Relaxed crystal structures

BaF2 (P63/mmc), relaxed in r2SCAN:
{"group": "P6_3/mmc", "cell": {"a": 4.403, "c": 6.008}, "sites": [["Ba", "2c", "1/3", "2/3", 0.25], ["F", "2a", 0, 0, 0], ["F", "2d", "1/3", "2/3", 0.75]]}

Ba2SrF6 (P-62m), relaxed in r2SCAN:
{"group": "P-62m", "cell": {"a": 6.705, "c": 3.819}, "sites": [["Ba", "2c", "1/3", "2/3", 0], ["Sr", "1b", 0, 0, 0.5], ["F", "3f", 0.2448, 0, 0], ["F", "3g", 0.597, 0, 0.5]]}

BaF2 (P-62m), relaxed in r2SCAN:
{"group": "P-62m", "cell": {"a": 6.813, "c": 3.975}, "sites": [["Ba", "2c", "1/3", "2/3", 0], ["Ba", "1b", 0, 0, 0.5], ["F", "3f", 0.2566, 0, 0], ["F", "3g", 0.5854, 0, 0.5]]}

Ba2YF7 (Immm), relaxed in r2SCAN:
{"group": "Immm", "cell": {"a": 3.93, "b": 6.503, "c": 12.193}, "sites": [["Ba", "4i", 0, 0, 0.3483], ["Y", "2a", 0, 0, 0], ["F", "2d", 0.5, 0, 0.5], ["F", "4h", 0, 0.3129, 0.5], ["F", "8l", 0, 0.2013, 0.1567]]}

Ba2YF7 (P-1), relaxed in r2SCAN:
{"group": "P-1", "cell": {"a": 5.866, "b": 7.2, "c": 8.665, "alpha": 83.25, "beta": 89.82, "gamma": 67.06}, "sites": [["Ba", "1a", 0, 0, 0], ["Ba", "1b", 0, 0, 0.5], ["Ba", "2i", 0.3176, 0.3708, 0.2012], ["Y", "2i", 0.3859, 0.2692, 0.7276], ["F", "2i", 0.1064, 0.3194, 0.9145], ["F", "2i", 0.2071, 0.6026, 0.7117], ["F", "2i", 0.2673, 0.0209, 0.2349], ["F", "2i", 0.2721, 0.9961, 0.7539], ["F", "2i", 0.2844, 0.2409, 0.4945], ["F", "2i", 0.2982, 0.6659, 0.3665], ["F", "2i", 0.4254, 0.694, 0.0581]]}

Ba2LuF7 (P-1), relaxed in r2SCAN:
{"group": "P-1", "cell": {"a": 5.846, "b": 7.175, "c": 8.601, "alpha": 84.36, "beta": 89.67, "gamma": 66.97}, "sites": [["Ba", "1a", 0, 0, 0], ["Ba", "1b", 0, 0, 0.5], ["Ba", "2i", 0.3133, 0.3746, 0.2059], ["Lu", "2i", 0.3875, 0.2633, 0.7322], ["F", "2i", 0.1078, 0.3164, 0.9148], ["F", "2i", 0.2039, 0.5916, 0.7149], ["F", "2i", 0.2693, 0.0213, 0.2355], ["F", "2i", 0.2755, 0.9941, 0.753], ["F", "2i", 0.2787, 0.2443, 0.5013], ["F", "2i", 0.3078, 0.6699, 0.3679], ["F", "2i", 0.4273, 0.6949, 0.058]]}

Ba2YF7 (P21), relaxed in r2SCAN:
{"group": "P2_1", "cell": {"a": 7.395, "b": 8.622, "c": 5.923, "beta": 113.35}, "sites": [["Ba", "2a", 1.0005, 0.48, 1.0114], ["Ba", "2a", 0.6287, 0.2322, 0.3228], ["Y", "2a", 0.2498, 0.2293, 0.6254], ["F", "2a", 0.5738, 0.2322, 0.7769], ["F", "2a", 0.3215, 0.3615, 0.9737], ["F", "2a", 0.2534, 0.4567, 0.4687], ["F", "2a", 0.2574, 0.0034, 0.7912], ["F", "2a", 0.3194, 0.0906, 0.3526], ["F", "2a", -0.0262, 0.2442, 0.7126], ["F", "2a", 0.9727, 0.2155, 0.2639]]}
